Relaxed structures from a DFT study of one Rh atom on free-standing monolayer 1T-PtSe2 with one Se vacancy in the upper face

They can include metastable forms and reference structures, such as a clean host or a free molecule. Learned potentials proposed many of the starting structures, and made any amorphous part.

A slab (Pt16RhSe31, net moment 3 μB), relaxed in r2SCAN+rVV10:
48
Lattice="14.737 0 0 -7.3685 12.7626 0 0 0 17" pbc="T T F"
Rh 7.367 10.33 6.618
Se 7.366 8.14 7.388
Se 7.366 2.121 7.728
Se -0.002 2.163 7.676
Se 3.707 2.155 7.713
Se 11.024 2.155 7.712
Se -1.849 5.331 7.714
Se 1.845 5.331 7.714
Se 5.523 5.273 7.696
Se 9.209 5.272 7.696
Se -3.7 8.522 7.684
Se -0.002 8.518 7.705
Se 3.696 8.522 7.684
Se -5.613 11.695 7.734
Se -1.861 11.709 7.709
Se 1.856 11.71 7.709
Se 5.609 11.694 7.734
Pt 1.791 1.095 8.971
Pt 12.942 1.095 8.97
Pt 7.366 4.244 9.049
Pt -0.002 4.276 9.032
Pt -1.853 7.463 9.03
Pt 1.849 7.463 9.03
Pt 5.541 7.457 8.986
Pt 9.192 7.456 8.986
Pt -3.715 10.629 9.022
Pt -0.002 10.648 9.029
Pt 3.711 10.629 9.022
Pt 5.493 1.061 9.053
Pt 9.24 1.061 9.053
Pt 3.668 4.248 9.054
Pt 11.064 4.248 9.054
Pt 7.366 10.798 9.263
Se 3.589 0.007 10.34
Se 11.144 0.007 10.339
Se 3.705 6.411 10.347
Se 7.366 6.396 10.33
Se 11.028 6.411 10.347
Se -1.864 9.597 10.343
Se 1.86 9.597 10.343
Se 7.366 0.007 10.358
Se -1.808 3.169 10.36
Se 1.803 3.169 10.361
Se 5.516 3.19 10.382
Se 9.217 3.19 10.382
Se -0.002 6.409 10.357
Se 5.552 9.573 10.362
Se 9.18 9.573 10.362

A slab (Pt16RhSe31, net moment 1 μB), relaxed in r2SCAN+rVV10:
48
Lattice="14.737 0 0 -7.3685 12.7626 0 0 0 17" pbc="T T F"
Rh 14.732 -0.001 6.337
Se -0.002 1.985 7.839
Se -5.652 11.772 7.839
Se 5.647 11.771 7.842
Se 3.714 2.147 7.977
Se 7.366 2.142 8.007
Se 11.019 2.147 7.976
Se -1.845 5.322 7.987
Se 1.841 5.321 7.986
Se 5.536 5.312 8.007
Se 9.198 5.313 8.007
Se -3.684 8.508 7.986
Se -0.002 8.509 7.983
Se 3.68 8.507 7.987
Se 7.366 8.472 7.976
Se -1.842 11.7 7.986
Se 1.837 11.699 7.987
Pt 1.81 1.048 9.216
Pt 12.922 1.047 9.216
Pt 7.366 10.671 9.216
Pt 5.503 1.062 9.322
Pt 9.23 1.062 9.322
Pt 3.669 4.238 9.322
Pt 11.064 4.238 9.322
Pt -0.002 4.264 9.293
Pt 7.367 4.256 9.348
Pt -1.842 7.447 9.317
Pt 1.837 7.447 9.317
Pt 5.532 7.466 9.322
Pt 9.2 7.467 9.322
Pt -3.679 10.633 9.293
Pt -0.002 10.634 9.317
Pt 3.676 10.633 9.293
Se 7.366 0.005 10.633
Se -1.8 3.126 10.598
Se 1.797 3.127 10.599
Se 3.686 6.38 10.633
Se 11.047 6.38 10.633
Se -5.564 9.644 10.598
Se 5.559 9.643 10.599
Se -3.765 12.759 10.599
Se 3.76 12.759 10.599
Se 5.513 3.185 10.663
Se 9.22 3.185 10.663
Se -0.002 6.423 10.658
Se 7.366 6.396 10.663
Se -1.809 9.553 10.658
Se 1.805 9.553 10.658

A slab (Pt16RhSe31, net moment 3 μB), relaxed in r2SCAN+rVV10:
48
Lattice="14.737 0 0 -7.3685 12.7626 0 0 0 17" pbc="T T F"
Se -0.002 2.134 7.137
Se 3.754 2.171 7.149
Se 10.978 2.17 7.147
Se 7.366 8.425 7.147
Se -5.522 11.698 7.136
Se 5.519 11.698 7.136
Se 7.366 2.129 7.216
Se -1.849 5.317 7.195
Se 1.846 5.317 7.195
Se 5.525 5.319 7.217
Se 9.208 5.319 7.217
Se -3.691 8.506 7.196
Se -0.002 8.51 7.193
Se 3.687 8.506 7.195
Se -1.844 11.706 7.195
Se 1.839 11.706 7.195
Pt 1.849 1.07 8.425
Pt 12.885 1.07 8.426
Pt 7.366 10.627 8.422
Pt 5.516 1.064 8.533
Pt 9.217 1.064 8.532
Pt -0.002 4.248 8.501
Pt 3.678 4.249 8.534
Pt 11.055 4.249 8.533
Pt 7.366 4.255 8.537
Pt -1.845 7.445 8.52
Pt 1.842 7.445 8.52
Pt 5.528 7.453 8.533
Pt 9.204 7.453 8.533
Pt -3.693 10.64 8.501
Pt -0.002 10.638 8.52
Pt 3.688 10.641 8.499
Rh -0.001 0 9.769
Se 3.623 0.002 9.82
Se 11.109 0.003 9.819
Se 1.812 3.14 9.821
Se 12.921 3.141 9.82
Se -0.002 6.374 9.842
Se -1.851 9.577 9.842
Se 1.848 9.579 9.841
Se 5.555 9.624 9.819
Se 9.176 9.625 9.819
Se 5.52 3.189 9.864
Se 9.214 3.189 9.863
Se -3.681 6.385 9.859
Se 3.677 6.386 9.859
Se 7.366 6.388 9.864
Se -0.002 12.758 9.858

A slab (Pt16RhSe31, net moment 3 μB), relaxed in r2SCAN+rVV10:
48
Lattice="14.737 0 0 -7.3685 12.7626 0 0 0 17" pbc="T T F"
Se -5.455 11.657 6.865
Se 3.824 2.178 6.959
Se 1.852 5.234 6.992
Se 7.394 8.364 6.961
Se -3.658 8.461 7.014
Se 0.017 8.499 6.998
Se 3.762 8.543 6.993
Se -1.788 11.7 7.014
Se -0.065 2.048 7.109
Se -1.875 5.263 7.149
Se 5.57 5.293 7.068
Se 5.562 11.796 7.113
Se 7.451 2.136 7.161
Se 9.244 5.242 7.161
Se 1.873 11.755 7.151
Se 11.214 2.033 7.661
Pt 1.899 1.025 8.144
Pt 7.43 10.607 8.148
Pt 1.879 7.423 8.283
Pt -3.655 10.618 8.284
Pt 5.527 1.047 8.377
Pt 0.012 4.215 8.411
Pt 3.698 4.22 8.363
Pt -1.816 7.44 8.372
Pt 5.563 7.451 8.364
Pt 9.225 7.453 8.377
Pt 0.016 10.615 8.373
Pt 3.724 10.645 8.414
Pt 7.375 4.25 8.478
Pt 9.161 1.022 8.621
Pt 11.063 4.317 8.621
Rh 14.038 0.407 8.69
Se 1.861 3.06 9.634
Se -5.534 9.643 9.589
Se 5.648 9.621 9.636
Se -3.75 12.735 9.587
Se 5.5 3.166 9.739
Se 0.077 6.401 9.655
Se 3.688 6.379 9.661
Se 7.376 6.417 9.74
Se 1.863 9.495 9.656
Se -1.836 9.568 9.668
Se -3.678 6.508 9.774
Se -0.108 12.694 9.775
Pt 12.118 1.511 9.872
Se 9.156 3.222 9.933
Se -1.725 3.694 10.134
Se 3.306 12.409 10.135

A slab (Pt16RhSe31, net moment 3 μB), relaxed in r2SCAN+rVV10:
48
Lattice="14.737 0 0 -7.3685 12.7626 0 0 0 17" pbc="T T F"
Se 0.175 2.182 6.568
Se 3.797 2.184 6.818
Se -5.529 11.653 6.81
Se -1.885 5.268 6.936
Se 1.857 5.3 6.88
Se -3.674 8.477 6.915
Se 0.01 8.5 6.92
Se -1.814 11.695 6.9
Se 7.465 2.138 7.004
Se 9.253 5.267 7.022
Se 5.584 5.352 6.967
Se 7.365 8.494 6.953
Se 3.74 8.579 6.977
Se 1.876 11.721 7.042
Se 11.15 2.072 7.141
Se 5.535 11.872 7.092
Pt 1.837 1.034 8.001
Rh 13.308 1.279 8.014
Pt 0.008 4.149 8.137
Pt 5.515 1.064 8.225
Pt 3.694 4.24 8.225
Pt -1.835 7.416 8.244
Pt 1.86 7.424 8.222
Pt -3.683 10.627 8.188
Pt 7.397 10.711 8.198
Pt 7.39 4.257 8.335
Pt 5.558 7.495 8.319
Pt 9.212 7.464 8.272
Pt -0.002 10.622 8.272
Pt 9.23 1.036 8.437
Pt 11.077 4.238 8.392
Pt 3.707 10.684 8.389
Se 1.826 3.072 9.442
Se 3.591 0.01 9.463
Se 0.021 6.31 9.529
Se -5.529 9.634 9.537
Se 5.504 3.179 9.584
Se -3.684 6.424 9.616
Se 3.689 6.371 9.576
Se 7.385 6.406 9.641
Se 1.804 9.494 9.616
Se -1.857 9.554 9.556
Se 5.612 9.664 9.638
Se -0.098 12.742 9.62
Se 9.22 3.191 9.719
Se -1.774 3.369 9.827
Se 3.272 12.497 10.051
Pt 12.451 1.114 10.432

A slab (Pt16RhSe31, net moment 1 μB), relaxed in r2SCAN+rVV10:
48
Lattice="14.737 0 0 -7.3685 12.7626 0 0 0 17" pbc="T T F"
Se -0.031 2.153 7.102
Se 10.961 2.179 7.133
Se -5.554 11.715 7.127
Se 5.488 11.716 7.105
Se 3.707 2.169 7.187
Se 7.333 2.152 7.248
Se -1.89 5.316 7.205
Se 1.82 5.332 7.202
Se 5.496 5.335 7.242
Se 9.171 5.336 7.248
Se -3.724 8.516 7.205
Se -0.032 8.526 7.203
Se 3.661 8.521 7.203
Se 7.344 8.467 7.187
Se -1.87 11.729 7.205
Se 1.819 11.741 7.205
Rh 12.813 1.112 8.335
Pt 1.794 1.082 8.419
Pt 7.327 10.668 8.419
Pt -0.037 4.247 8.496
Pt -1.877 7.453 8.527
Pt 1.812 7.462 8.528
Pt -3.729 10.661 8.499
Pt -0.025 10.661 8.527
Pt 3.672 10.671 8.497
Pt 5.483 1.075 8.565
Pt 9.197 1.092 8.56
Pt 3.643 4.263 8.552
Pt 7.331 4.276 8.573
Pt 11.022 4.25 8.559
Pt 5.498 7.476 8.552
Pt 9.179 7.476 8.565
Se 3.577 0.016 9.827
Se 11.107 0.03 9.82
Pt 14.611 0.073 9.762
Se 1.769 3.149 9.819
Se 12.898 3.127 9.819
Se -0.034 6.384 9.848
Se -1.886 9.597 9.844
Se 1.821 9.599 9.849
Se 5.526 9.656 9.819
Se 9.143 9.656 9.827
Se 7.339 0.009 9.875
Se 5.481 3.205 9.894
Se 9.18 3.208 9.898
Se 3.643 6.405 9.87
Se 7.333 6.413 9.894
Se 11.03 6.401 9.875

A slab (Pt16RhSe31, net moment 3 μB), relaxed in r2SCAN+rVV10:
48
Lattice="14.737 0 0 -7.3685 12.7626 0 0 0 17" pbc="T T F"
Se -0.003 2.213 6.865
Se 3.795 2.224 6.962
Se 10.936 2.226 6.96
Se -1.873 5.367 7.015
Se 1.869 5.366 7.014
Se -0.002 8.531 6.998
Se -1.912 11.753 6.993
Se 1.908 11.753 6.992
Se 7.365 2.18 7.07
Se 3.748 8.51 7.149
Se -5.632 11.682 7.114
Se 5.629 11.685 7.112
Se 5.573 5.387 7.163
Se 9.159 5.388 7.163
Se -3.751 8.51 7.151
Se 7.367 8.699 7.663
Pt 1.833 1.133 8.147
Pt 12.898 1.135 8.147
Pt -0.002 4.291 8.284
Pt -0.001 10.681 8.283
Pt 5.5 1.095 8.366
Pt 9.232 1.095 8.364
Pt 3.668 4.265 8.378
Pt 11.065 4.266 8.378
Pt -1.835 7.472 8.373
Pt 1.832 7.472 8.372
Pt -3.714 10.667 8.413
Pt 3.711 10.668 8.411
Pt 7.366 4.264 8.48
Pt 5.465 7.425 8.621
Pt 9.269 7.426 8.622
Rh 7.364 11.959 8.696
Se 3.578 0.083 9.637
Se 11.155 0.084 9.635
Se 1.782 3.149 9.588
Se -1.787 3.15 9.589
Se 7.367 0.006 9.662
Se 5.489 3.182 9.742
Se 9.243 3.182 9.741
Se -0.001 6.392 9.668
Se -1.788 9.632 9.656
Se 1.785 9.632 9.655
Se -3.573 6.326 9.776
Se 3.57 6.326 9.774
Se 7.366 6.322 9.934
Pt 7.366 9.742 9.874
Se -5.034 9.425 10.135
Se 5.03 9.425 10.134

A slab (Pt16RhSe31, net moment 3 μB), relaxed in r2SCAN+rVV10:
48
Lattice="14.737 0 0 -7.3685 12.7626 0 0 0 17" pbc="T T F"
Se 5.469 11.825 6.559
Se 7.354 2.139 6.739
Se 0.013 2.157 6.718
Se 10.993 2.211 6.725
Se 1.89 11.724 6.74
Se 3.681 2.129 6.752
Se 1.812 5.346 6.753
Se 5.509 5.34 6.769
Se -1.895 5.387 6.798
Se 9.173 5.416 6.833
Se -0.05 8.524 6.781
Se 3.688 8.519 6.753
Se 7.291 8.571 6.839
Se -1.944 11.693 6.798
Se -3.805 8.6 7.014
Se -5.63 11.622 6.995
Rh 7.086 10.761 7.899
Pt 12.921 1.099 7.956
Pt 3.767 10.694 8.004
Pt 1.762 1.069 8.073
Pt 5.483 1.083 8.101
Pt 9.231 1.085 8.07
Pt 3.637 4.243 8.076
Pt -0.026 4.287 8.068
Pt 7.337 4.256 8.102
Pt 11.022 4.289 8.112
Pt 5.464 7.439 8.14
Pt 1.821 7.474 8.08
Pt 0.015 10.673 8.059
Pt -1.882 7.488 8.17
Pt 9.079 7.467 8.236
Pt -3.68 10.687 8.353
Se 11.144 0.034 9.346
Se 7.373 0.031 9.388
Se 1.781 3.186 9.389
Se 5.494 3.199 9.41
Se 9.185 3.193 9.421
Se 12.897 3.167 9.378
Se -0.009 6.405 9.423
Se 3.618 6.354 9.416
Se 1.882 9.628 9.375
Se 3.62 0.141 9.5
Se 7.262 6.344 9.51
Se 10.999 6.408 9.506
Se -1.695 9.606 9.508
Se 5.399 9.451 9.674
Pt 7.889 9.246 9.86
Se -4.762 9.878 10.441

A slab (Pt16RhSe31, net moment 3 μB), relaxed in r2SCAN+rVV10:
48
Lattice="14.737 0 0 -7.3685 12.7626 0 0 0 17" pbc="T T F"
Pt 12.924 1.511 6.889
Se 0.446 2.264 6.931
Se 10.662 2.215 7.076
Se -1.854 5.237 7.325
Se -5.517 11.668 7.338
Se 3.78 2.142 7.408
Se 7.307 2.122 7.449
Se 1.875 5.324 7.391
Se 9.198 5.316 7.443
Se -3.689 8.466 7.399
Se 0.005 8.479 7.401
Se -1.841 11.688 7.437
Se 1.826 11.684 7.419
Se 5.542 11.843 7.411
Se 5.532 5.349 7.455
Se 7.37 8.517 7.452
Se 3.701 8.552 7.455
Pt 1.851 1.006 8.587
Pt 0.008 4.157 8.607
Pt 9.197 1.045 8.723
Pt 11.054 4.148 8.664
Pt -1.842 7.373 8.689
Pt 1.852 7.433 8.738
Pt -3.696 10.599 8.712
Pt -0.008 10.6 8.746
Pt 7.38 10.764 8.703
Pt 5.507 1.036 8.802
Pt 3.682 4.234 8.752
Pt 7.356 4.257 8.773
Pt 9.206 7.442 8.758
Pt 5.54 7.504 8.795
Pt 3.685 10.706 8.756
Rh 13.316 0.642 9.321
Se 12.943 3.016 9.937
Se 1.795 3.085 9.978
Se 9.219 3.159 10.048
Se -0.013 6.268 9.999
Se 11.079 6.287 10.027
Se -1.854 9.501 10.041
Se 9.176 9.612 10.042
Se -3.802 12.714 10.049
Se 11.114 0.059 10.058
Se 5.514 3.183 10.108
Se 3.686 6.38 10.076
Se 7.371 6.391 10.104
Se 1.84 9.561 10.077
Se 5.571 9.698 10.079
Se 0.009 12.713 10.111

A slab (Pt16RhSe31, net moment 3 μB), relaxed in r2SCAN+rVV10:
48
Lattice="14.737 0 0 -7.3685 12.7626 0 0 0 17" pbc="T T F"
Se -0.037 2.16 7.1
Se 10.952 2.175 7.135
Se -5.56 11.718 7.129
Se 5.485 11.722 7.112
Se 3.7 2.174 7.186
Se 7.321 2.157 7.248
Se -1.895 5.317 7.209
Se 1.814 5.337 7.205
Se 5.491 5.34 7.245
Se -3.73 8.518 7.209
Se -0.04 8.528 7.206
Se 3.656 8.524 7.205
Se 7.34 8.469 7.192
Se -1.878 11.733 7.206
Se 1.809 11.743 7.205
Se 9.169 5.335 7.254
Rh 12.812 1.125 8.337
Pt 1.787 1.086 8.419
Pt 7.322 10.672 8.422
Pt -0.04 4.252 8.5
Pt -1.883 7.455 8.532
Pt 1.806 7.467 8.53
Pt -3.736 10.664 8.502
Pt -0.033 10.664 8.527
Pt 3.665 10.677 8.496
Pt 5.474 1.079 8.565
Pt 9.186 1.096 8.556
Pt 11.02 4.249 8.566
Pt 3.638 4.267 8.553
Pt 7.325 4.279 8.576
Pt 5.493 7.48 8.556
Pt 9.174 7.477 8.57
Se 3.57 0.019 9.828
Se 11.099 0.04 9.814
Pt 14.606 0.076 9.765
Se 12.899 3.134 9.829
Se 1.765 3.151 9.82
Se -1.893 9.6 9.847
Se 1.815 9.605 9.848
Se 5.519 9.662 9.821
Se 9.138 9.658 9.83
Se 7.329 0.012 9.876
Se 5.474 3.209 9.895
Se 9.174 3.209 9.9
Se -0.038 6.39 9.853
Se 3.637 6.41 9.873
Se 7.327 6.416 9.898
Se 11.025 6.401 9.878

A slab (Pt16RhSe31, net moment 3 μB), relaxed in r2SCAN+rVV10:
48
Lattice="14.737 0 0 -7.3685 12.7626 0 0 0 17" pbc="T T F"
Se 5.361 11.861 6.746
Se 0.026 2.165 6.932
Se 10.963 2.212 6.948
Se 3.712 2.156 7.022
Se 7.333 2.177 7.046
Se -1.846 5.363 7.017
Se 1.859 5.361 7.01
Se 0.003 8.535 7.008
Se 3.726 8.528 7.033
Se -1.923 11.746 7.029
Se 1.859 11.764 6.96
Se 5.559 5.371 7.078
Se 9.169 5.384 7.081
Se -3.698 8.543 7.121
Se 7.381 8.567 7.17
Se -5.621 11.658 7.166
Rh 7.086 10.826 7.955
Pt 12.906 1.113 8.15
Pt 1.785 1.075 8.281
Pt 9.222 1.105 8.334
Pt 0.011 4.281 8.303
Pt 11.064 4.27 8.343
Pt 1.857 7.483 8.342
Pt 0.008 10.683 8.296
Pt 3.727 10.697 8.287
Pt 5.484 1.093 8.387
Pt 3.673 4.265 8.35
Pt 7.362 4.289 8.419
Pt -1.821 7.472 8.377
Pt 5.513 7.49 8.454
Pt 9.247 7.487 8.501
Pt -3.686 10.65 8.458
Se 11.143 0.064 9.588
Se -1.798 3.141 9.598
Se 1.808 3.169 9.629
Se 1.866 9.651 9.617
Se 7.373 0.026 9.653
Se 3.591 0.051 9.711
Se 5.502 3.215 9.717
Se 9.23 3.208 9.694
Se -3.626 6.348 9.719
Se 0.026 6.397 9.666
Se 3.656 6.373 9.691
Se -1.758 9.617 9.687
Se 7.365 6.419 9.781
Se 5.141 9.47 9.998
Se -5.037 9.38 10.143
Pt 7.449 9.992 10.254

A slab (Pt16RhSe31, net moment 3 μB), relaxed in r2SCAN+rVV10:
48
Lattice="14.737 0 0 -7.3685 12.7626 0 0 0 17" pbc="T T F"
Se -0.016 2.185 7.117
Se -5.562 11.719 7.143
Se 5.469 11.684 7.121
Se 3.695 2.177 7.185
Se 7.314 2.153 7.227
Se 10.952 2.185 7.154
Se 1.815 5.35 7.204
Se 5.488 5.341 7.237
Se -1.886 5.353 7.196
Se 9.162 5.353 7.228
Se -3.733 8.53 7.217
Se -0.045 8.534 7.217
Se 3.644 8.516 7.205
Se 7.332 8.474 7.187
Se -1.886 11.73 7.216
Se 1.789 11.719 7.196
Rh 12.844 1.094 8.259
Pt 1.786 1.09 8.426
Pt 7.318 10.67 8.428
Pt 9.179 1.08 8.52
Pt -0.038 4.281 8.497
Pt 3.637 4.271 8.549
Pt 11.023 4.274 8.522
Pt -1.888 7.471 8.543
Pt 1.8 7.469 8.539
Pt -3.738 10.667 8.519
Pt -0.046 10.662 8.542
Pt 3.642 10.655 8.498
Pt 5.474 1.085 8.557
Pt 7.329 4.278 8.554
Pt 5.489 7.478 8.551
Pt 9.167 7.48 8.559
Se 3.573 0.03 9.836
Se 11.114 0.038 9.77
Pt 14.593 0.084 9.763
Se 12.895 3.119 9.771
Se 1.763 3.165 9.822
Se 5.508 9.653 9.824
Se 9.13 9.654 9.837
Se 7.336 0.023 9.871
Se 5.481 3.212 9.882
Se 9.189 3.203 9.859
Se -0.045 6.395 9.861
Se 3.637 6.408 9.871
Se 7.327 6.41 9.883
Se 11.017 6.397 9.873
Se -1.896 9.603 9.863
Se 1.807 9.604 9.86
